Relaxed crystal structures

SnGe3O8 (Immm), relaxed in r2SCANh:
{"group": "Immm", "cell": {"a": 5.892, "b": 6.297, "c": 6.398}, "sites": [["Sn", "2a", 0, 0, 0], ["Ge", "2b", 0, 0.5, 0.5], ["Ge", "4f", 0.2527, 0.5, 0], ["O", "4i", 0, 0, 0.3144], ["O", "4j", 0.5, 0, 0.3106], ["O", "8n", 0.2667, 0.1999, 0]]}

GeSeS (P21/c), relaxed in r2SCANh:
{"group": "P2_1/c", "cell": {"a": 6.422, "b": 8.644, "c": 6.021, "beta": 99.83}, "sites": [["Ge", "4e", 0.1198, 0.139, 0.1192], ["Se", "4e", 0.2455, 0.6019, 0.5091], ["S", "4e", 0.2419, 0.1457, 0.4877]]}

GeSeS (I212121), relaxed in r2SCANh:
{"group": "I2_12_12_1", "cell": {"a": 5.919, "b": 5.715, "c": 9.259}, "sites": [["Ge", "4c", 0, 0.25, 0.1278], ["S", "4a", 0.7824, 0, 0.25], ["Se", "4b", 0.25, 0.0056, 0]]}

GeSiS4 (I-4), relaxed in r2SCANh:
{"group": "I-4", "cell": {"a": 5.611, "c": 8.831}, "sites": [["Ge", "2a", 0, 0, 0], ["Si", "2c", 0, 0.5, 0.25], ["S", "8g", 0.2222, 0.2589, 0.1286]]}

GeSb4Se4 (P-3m1), relaxed in r2SCANh:
{"group": "P-3m1", "cell": {"a": 4.044, "c": 18.35}, "sites": [["Ge", "1a", 0, 0, 0], ["Sb", "2d", "1/3", "2/3", 0.1901], ["Sb", "2d", "1/3", "2/3", 0.5443], ["Se", "2c", 0, 0, 0.2731], ["Se", "2d", "1/3", "2/3", 0.9136]]}
